Relaxed surfaces of HfZr (P-6m2)

Miller indices refer to the conventional cell with roughly a = 5.0 Å, c = 6.2 Å. A slab's termination, or an adsorbate's site, needn't be the most stable one. Unless it was free, the lattice is the bulk crystal's, which may come from another functional.

A (0001) slab (9 Hf and 9 Zr atoms), relaxed in r2SCAN with the first 9 atoms held:
18
Lattice="5.0008 0 0 -2.5004 4.3308 0 0 0 32.126" pbc="T T F"
Zr 2.5 1.444 12.159
Zr 0 2.887 12.159
Hf 0 0 13.733
Hf 2.5 1.444 15.276
Zr 0 2.887 15.276
Hf 0 0 16.819
Zr 2.5 1.444 18.393
Zr 0 2.887 18.393
Hf 0 0 19.967
Hf 0 0 7.665
Hf 2.5 1.444 9.028
Zr 0 2.887 9.038
Hf 0 0 10.582
Hf 2.5 1.444 21.468
Zr 0 2.887 21.475
Hf 0 0 23.095
Zr 2.5 1.444 24.457
Zr 0 2.887 24.461

A (11-23) slab (42 Hf and 42 Zr atoms), relaxed in r2SCAN:
84
Lattice="8.6616 0 0 0 19.506 0 0 0 26.1862" pbc="T T F"
Zr 7.24 0.076 7.648
Hf 1.403 0.089 7.689
Hf 0.004 16.811 8.082
Hf 4.322 6.673 8.185
Zr 2.877 3.938 8.324
Zr 1.389 13.788 8.35
Zr 7.274 13.779 8.336
Zr 5.745 3.964 8.351
Hf 4.325 1.135 8.828
Hf 0.012 10.913 8.828
Hf 1.439 7.899 9.126
Zr 7.245 7.9 9.08
Zr 2.875 17.649 9.093
Hf 5.825 17.625 9.156
Hf 8.66 5.055 9.576
Hf 4.329 14.715 9.568
Zr 2.829 11.784 9.8
Zr 5.844 11.8 9.83
Zr 1.459 2.122 9.94
Zr 7.195 2.125 9.921
Hf 4.333 8.814 10.28
Hf 0.001 18.698 10.293
Zr 2.869 6.006 10.722
Hf 5.811 6.027 10.709
Hf 1.454 15.749 10.725
Zr 7.234 15.725 10.736
Hf 4.326 3.04 11.147
Hf 0.002 12.818 11.075
Zr 2.869 0.151 11.514
Zr 5.787 0.158 11.516
Zr 1.453 9.895 11.485
Zr 7.213 9.89 11.479
Hf 8.655 6.98 11.843
Hf 4.326 16.721 11.846
Hf 1.433 4.08 12.315
Zr 7.211 4.079 12.311
Zr 2.895 13.791 12.263
Hf 5.761 13.791 12.277
Hf 4.329 10.911 12.6
Hf 8.66 1.148 12.72
Zr 2.899 7.968 13.093
Zr 5.766 7.968 13.093
Zr 1.434 17.721 13.093
Zr 7.217 17.721 13.093
Hf 8.66 14.787 13.466
Hf 4.329 5.024 13.587
Zr 2.895 2.145 13.923
Hf 5.761 2.144 13.909
Hf 1.433 11.855 13.871
Zr 7.211 11.856 13.875
Hf 8.655 8.955 14.344
Hf 4.326 18.721 14.341
Zr 1.453 6.04 14.701
Zr 7.213 6.045 14.708
Zr 2.869 15.784 14.672
Zr 5.787 15.777 14.67
Hf 4.326 12.895 15.039
Hf 0.002 3.117 15.111
Hf 1.454 0.187 15.461
Zr 7.234 0.21 15.45
Zr 2.869 9.929 15.464
Hf 5.811 9.908 15.478
Hf 4.333 7.121 15.906
Hf 0.001 16.743 15.893
Zr 1.459 13.813 16.246
Zr 7.195 13.81 16.265
Zr 5.844 4.135 16.356
Zr 2.829 4.151 16.386
Hf 4.329 1.22 16.618
Hf 8.66 10.88 16.611
Hf 5.825 17.816 17.031
Hf 1.439 8.036 17.06
Zr 7.245 8.035 17.107
Zr 2.875 17.792 17.093
Hf 0.012 5.022 17.358
Hf 4.325 14.8 17.358
Zr 1.389 2.147 17.836
Zr 5.745 11.971 17.835
Zr 7.274 2.156 17.851
Zr 2.877 11.997 17.863
Hf 4.322 9.262 18.001
Hf 0.004 18.63 18.104
Hf 1.403 15.847 18.498
Zr 7.24 15.859 18.538

A (10-10) slab (24 Hf and 24 Zr atoms), relaxed in r2SCAN with the first 28 atoms held:
48
Lattice="7.9913 0 0 1.7326 7.8012 0 0 0 32.3232" pbc="T T F"
Hf 3.996 0 11.831
Zr 6.427 1.95 11.831
Hf 0.866 3.901 11.831
Zr 3.297 5.851 11.831
Hf 1.228 0.985 13.274
Hf 3.634 2.916 13.274
Hf 6.09 4.886 13.274
Hf 8.496 6.816 13.274
Zr 3.996 0 14.718
Zr 6.427 1.95 14.718
Zr 0.866 3.901 14.718
Zr 3.297 5.851 14.718
Zr 0 0 16.162
Hf 2.431 1.95 16.162
Zr 4.862 3.901 16.162
Hf 7.293 5.851 16.162
Hf 5.199 0.965 17.605
Hf 7.654 2.935 17.605
Hf 2.07 4.866 17.605
Hf 4.525 6.836 17.605
Zr 0 0 19.049
Zr 2.431 1.95 19.049
Zr 4.862 3.901 19.049
Zr 7.293 5.851 19.049
Hf 3.996 0 20.492
Zr 6.427 1.95 20.492
Hf 0.866 3.901 20.492
Zr 3.297 5.851 20.492
Zr 0.651 0.522 7.736
Hf 4.209 3.376 7.772
Hf 5.368 0.912 9.079
Hf 7.475 2.996 9.074
Hf 2.054 5.043 9.079
Hf 4.545 6.648 9.074
Zr 2.439 1.957 9.93
Zr 0.101 0.081 10.367
Zr 4.772 3.828 10.392
Zr 7.299 5.855 10.379
Hf 1.225 0.983 21.856
Hf 3.671 2.945 21.912
Hf 8.47 6.795 21.905
Hf 6.09 4.886 22.108
Zr 3.978 0.115 23.403
Zr 6.427 1.82 23.433
Zr 0.975 3.859 23.403
Zr 3.17 5.88 23.433
Zr 4.675 3.75 24.616
Hf 7.537 6.047 24.577

A (10-13) slab (18 Hf and 18 Zr atoms), relaxed in r2SCAN with the first 15 atoms held:
36
Lattice="5.0008 0 0 2.5004 14.4103 0 0 0 26.0698" pbc="T T F"
Zr 2.5 3.998 11.076
Hf 2.5 7.282 11.247
Zr 2.5 10.552 11.389
Hf 5.001 9.251 12.013
Hf 5.001 12.521 12.155
Zr 2.5 1.395 12.325
Zr 5.001 0.093 12.95
Hf 5.001 3.377 13.12
Zr 5.001 6.647 13.262
Hf 2.5 5.346 13.886
Hf 2.5 8.616 14.029
Zr 2.5 11.9 14.199
Zr 5.001 10.599 14.823
Hf 5.001 13.883 14.993
Zr 2.5 2.743 15.135
Hf 5.001 0.85 7.672
Zr 5.001 3.947 7.657
Hf 2.5 2.663 8.322
Hf 2.5 5.936 8.563
Zr 2.5 9.196 8.578
Zr 5.001 7.933 9.211
Hf 5.001 11.157 9.448
Zr 2.5 0.061 9.51
Hf 2.5 13.144 10.087
Hf 5.001 2.022 10.287
Zr 5.001 5.297 10.471
Hf 5.001 1.378 15.699
Hf 5.001 4.749 15.956
Zr 5.001 8.001 16.062
Zr 2.5 6.687 16.672
Hf 2.5 9.987 16.728
Zr 2.5 13.207 17.036
Hf 5.001 11.94 17.592
Hf 2.5 0.744 17.668
Zr 2.5 3.871 17.902
Zr 5.001 2.661 18.328

A (11-21) slab (15 Hf and 15 Zr atoms), relaxed in r2SCAN with the first 12 atoms held:
30
Lattice="7.9913 0 0 3.2973 7.2794 0 0 0 26.0172" pbc="T T F"
Zr 8.858 2.276 10.981
Hf 5.728 7.129 10.981
Hf 8.496 5.479 11.555
Zr 4.862 1.417 12.141
Zr 3.297 3.844 12.141
Hf 10.952 7.062 12.727
Hf 7.293 2.985 13.302
Zr 5.728 5.412 13.302
Hf 2.07 1.335 13.876
Zr 9.724 4.553 14.462
Zr 8.159 6.979 14.462
Hf 4.525 2.918 15.048
Zr 6.437 2.456 7.698
Zr 4.827 4.837 7.679
Hf 1.197 0.777 8.294
Zr 7.251 6.467 8.613
Hf 8.934 3.939 8.665
Hf 3.692 2.378 9.269
Zr 6.396 0.686 9.831
Zr 3.284 5.556 9.866
Hf 6.121 3.951 10.384
Zr 7.311 1.269 15.558
Hf 4.172 6.113 15.571
Hf 6.917 4.461 16.178
Zr 3.312 0.421 16.783
Zr 1.767 2.842 16.782
Hf 9.494 6.109 17.269
Hf 5.787 1.941 17.778
Zr 4.186 4.439 17.828
Hf 0.541 0.335 18.167

A (21-30) slab (21 Hf and 21 Zr atoms), relaxed in r2SCAN with the first 14 atoms held:
42
Lattice="6.2333 0 0 0 13.2308 0 0 0 25.9126" pbc="T T F"
Hf 1.574 5.67 11.319
Hf 4.659 5.67 11.319
Zr 0 2.835 11.865
Zr 3.117 2.835 11.865
Zr 0 0 12.411
Hf 3.117 0 12.411
Hf 1.574 10.396 12.956
Hf 4.659 10.396 12.956
Zr 0 7.56 13.502
Zr 3.117 7.56 13.502
Zr 0 4.725 14.048
Hf 3.117 4.725 14.048
Hf 1.574 1.89 14.593
Hf 4.659 1.89 14.593
Zr 0 12.437 7.589
Hf 3.117 12.372 7.648
Hf 1.573 9.623 8.274
Hf 4.66 9.623 8.274
Zr 3.117 6.707 8.628
Zr 0 6.656 8.668
Zr 0 3.778 9.169
Hf 3.117 3.817 9.209
Hf 1.567 0.982 9.701
Hf 4.667 0.982 9.701
Zr 0 11.415 10.249
Zr 3.117 11.401 10.282
Zr 0 8.513 10.772
Hf 3.117 8.522 10.784
Zr 0 12.28 15.138
Zr 3.117 12.264 15.121
Zr 0 9.383 15.651
Hf 3.117 9.385 15.655
Hf 1.569 6.596 16.189
Hf 4.664 6.596 16.189
Zr 0 3.75 16.734
Zr 3.117 3.751 16.735
Hf 3.117 0.849 17.237
Zr 0 0.883 17.254
Hf 1.575 11.174 17.641
Hf 4.658 11.174 17.641
Zr 0 8.405 18.315
Zr 3.117 8.401 18.312

A (20-21) slab (30 Hf and 30 Zr atoms), relaxed in r2SCAN with the first 22 atoms held:
60
Lattice="10.0015 0 0 2.5004 13.1974 0 0 0 25.2274" pbc="T T F"
Zr 5.001 3.993 11.25
Zr 10.002 3.993 11.25
Hf 2.5 8.868 11.415
Hf 7.501 8.868 11.415
Hf 2.5 0.575 11.591
Hf 7.501 0.575 11.591
Zr 5.001 6.937 12.273
Zr 10.002 6.937 12.273
Hf 2.5 11.842 12.448
Hf 7.501 11.842 12.448
Zr 2.5 3.519 12.614
Zr 7.501 3.519 12.614
Zr 5.001 9.881 13.296
Zr 10.002 9.881 13.296
Hf 5.001 1.559 13.461
Hf 10.002 1.559 13.461
Hf 2.5 6.464 13.636
Hf 7.501 6.464 13.636
Zr 5.001 12.825 14.318
Zr 10.002 12.825 14.318
Hf 5.001 4.532 14.494
Hf 10.002 4.532 14.494
Hf 10.004 2.175 7.747
Zr 2.529 7.894 8.285
Zr 7.481 7.928 8.295
Hf 2.384 0.103 8.575
Hf 7.621 0.095 8.583
Zr 10.006 5.077 8.551
Zr 5.001 5.248 8.621
Zr 2.501 11.181 9.232
Zr 7.504 11.199 9.261
Hf 2.448 2.994 9.437
Hf 7.554 2.986 9.444
Hf 10.01 7.851 9.638
Hf 5.004 7.926 9.695
Zr 4.998 0.992 10.171
Zr 10.002 1.01 10.302
Hf 2.509 5.927 10.473
Hf 7.495 5.931 10.467
Zr 5 10.887 10.514
Zr 10.004 10.855 10.505
Zr 7.481 9.448 14.67
Zr 2.521 9.47 14.667
Hf 9.999 7.506 15.236
Zr 2.476 2.618 15.361
Zr 7.526 2.616 15.362
Hf 5 7.493 15.452
Hf 2.504 12.399 15.804
Hf 7.497 12.381 15.775
Hf 10.002 10.486 16.349
Hf 5.001 10.5 16.381
Zr 2.929 5.368 16.484
Zr 7.084 5.38 16.478
Zr 5.003 2.196 16.622
Zr 10.001 2.185 16.644
Zr 2.288 8.067 17.136
Zr 7.715 8.082 17.151
Hf 2.518 0.203 17.292
Hf 7.482 0.188 17.29
Hf 10.008 5.573 17.346
